Relaxed structures: P63/mmc Zr(10-11) on Pnnm Pd2B(010)

3 cells of Zr(10-11) on 4 of Pd2B(010), with [2-1-1-3] along [001]; the film is strained by +4.8% and −0.9% in the plane and −1.8% along its normal. The learned potential PET-MAD placed the film on the substrate, for up to three pairs of terminations. DFT then relaxed up to 6 Å on each side of the interface, with the rest of the substrate held and the rest of the film rigid, and the same atoms of each slab alone.

The interface (B20Pd40Zr30), relaxed in r2SCAN+rVV10:
90
Lattice="-6.2736 0 0 -3.1368 -9.4032 0 0 0 36" pbc="T T F"
Pd -7.844 -5.846 6.501
Pd -4.707 -5.846 6.501
Pd -4.707 -1.144 6.501
Pd -1.571 -1.144 6.501
B -6.275 -9.386 7.122
B -3.138 -9.386 7.122
B -6.275 -4.685 7.122
B -3.138 -4.685 7.122
Pd -7.843 -8.211 7.882
Pd -4.707 -8.211 7.882
Pd -4.707 -3.51 7.882
Pd -1.57 -3.51 7.882
Pd -6.274 -5.874 8.942
Pd -3.138 -5.874 8.942
Pd -6.274 -1.173 8.942
Pd -3.138 -1.173 8.942
B -7.845 -7.06 9.684
B -4.708 -7.06 9.684
B -4.708 -2.358 9.684
B -1.571 -2.358 9.684
Pd -6.276 -8.209 10.491
Pd -3.139 -8.209 10.491
Pd -6.276 -3.507 10.491
Pd -3.139 -3.507 10.491
Pd -7.842 -5.863 11.455
Pd -4.705 -5.863 11.455
Pd -4.705 -1.161 11.455
Pd -1.568 -1.161 11.455
B -6.274 -4.702 12.254
B -3.137 -4.702 12.254
B -3.137 0 12.254
B 0 0 12.254
Pd -4.685 -8.227 13.004
Pd -4.717 -3.551 13.026
Pd -1.598 -3.531 13.007
Pd -7.82 -8.259 13.051
Pd -6.231 -5.976 13.96
Pd -3.089 -5.868 14.04
Pd -3.164 -1.258 13.968
Pd -6.33 -1.212 14.034
B -4.628 -7.045 14.818
B -4.802 -2.411 14.812
B -7.761 -7.031 14.897
B -1.623 -2.323 14.873
Pd -3.035 -8.252 15.419
Pd -6.457 -3.661 15.377
Pd -6.142 -8.326 15.491
Pd -3.219 -3.52 15.58
Pd -4.555 -1.026 16.406
Pd -5.242 -6.008 16.73
Pd -8.086 -5.828 16.697
Pd -1.407 -1.482 16.977
B -3.624 -4.914 17.133
B -5.99 -9.374 17.356
Pd -5.197 -3.327 17.625
Pd -4.173 -8.329 17.817
Pd -7.684 -8.214 17.902
B -6.727 -4.778 18.06
B -5.848 -1.156 18.066
Pd -2.461 -3.768 18.395
Zr -3.663 -1.536 19.304
Zr -4.759 -5.168 19.578
Zr -5.793 -8.073 19.807
Zr -7.884 -5.89 19.93
Zr -6.728 -2.619 19.926
Zr -9.069 -8.961 20.135
Zr -2.951 -3.76 21.796
Zr -1.882 -0.689 22.048
Zr -3.943 -6.875 22.091
Zr -6.117 -4.628 22.424
Zr -5.026 -1.506 22.412
Zr -7.127 -7.742 22.527
Zr -3.161 -8.869 24.412
Zr -2.115 -5.735 24.412
Zr -1.07 -2.6 24.412
Zr -5.267 -6.548 24.85
Zr -4.221 -3.414 24.85
Zr -3.176 -0.279 24.85
Zr -7.619 -7.688 26.807
Zr -6.574 -4.553 26.807
Zr -5.528 -1.419 26.807
Zr -4.402 -8.371 27.32
Zr -3.357 -5.237 27.32
Zr -2.311 -2.102 27.32
Zr -5.937 -6.42 29.117
Zr -4.891 -3.285 29.117
Zr -3.846 -0.151 29.117
Zr -2.675 -7.134 29.547
Zr -1.63 -4 29.547
Zr -0.584 -0.865 29.547

The strained slab of P63/mmc Zr(10-11) alone (Zr30), relaxed in r2SCAN+rVV10:
30
Lattice="-6.2736 0 0 -3.1368 -9.4032 0 0 0 23.04" pbc="T T F"
Zr -5.772 -8.235 6.58
Zr -4.728 -5.1 6.581
Zr -3.682 -1.965 6.58
Zr -8.811 -8.972 7.016
Zr -7.766 -5.838 7.017
Zr -6.719 -2.703 7.016
Zr -4.037 -7.056 8.845
Zr -2.993 -3.921 8.845
Zr -1.946 -0.787 8.845
Zr -7.119 -7.768 9.332
Zr -6.075 -4.634 9.332
Zr -5.029 -1.499 9.332
Zr -3.15 -8.908 11.302
Zr -2.104 -5.773 11.302
Zr -1.058 -2.639 11.302
Zr -5.255 -6.586 11.74
Zr -4.21 -3.452 11.74
Zr -3.164 -0.318 11.74
Zr -7.608 -7.726 13.697
Zr -6.562 -4.591 13.697
Zr -5.517 -1.457 13.697
Zr -4.391 -8.409 14.21
Zr -3.345 -5.275 14.21
Zr -2.3 -2.141 14.21
Zr -5.925 -6.458 16.006
Zr -4.88 -3.324 16.006
Zr -3.834 -0.189 16.006
Zr -2.664 -7.172 16.436
Zr -1.619 -4.038 16.436
Zr -0.573 -0.903 16.436
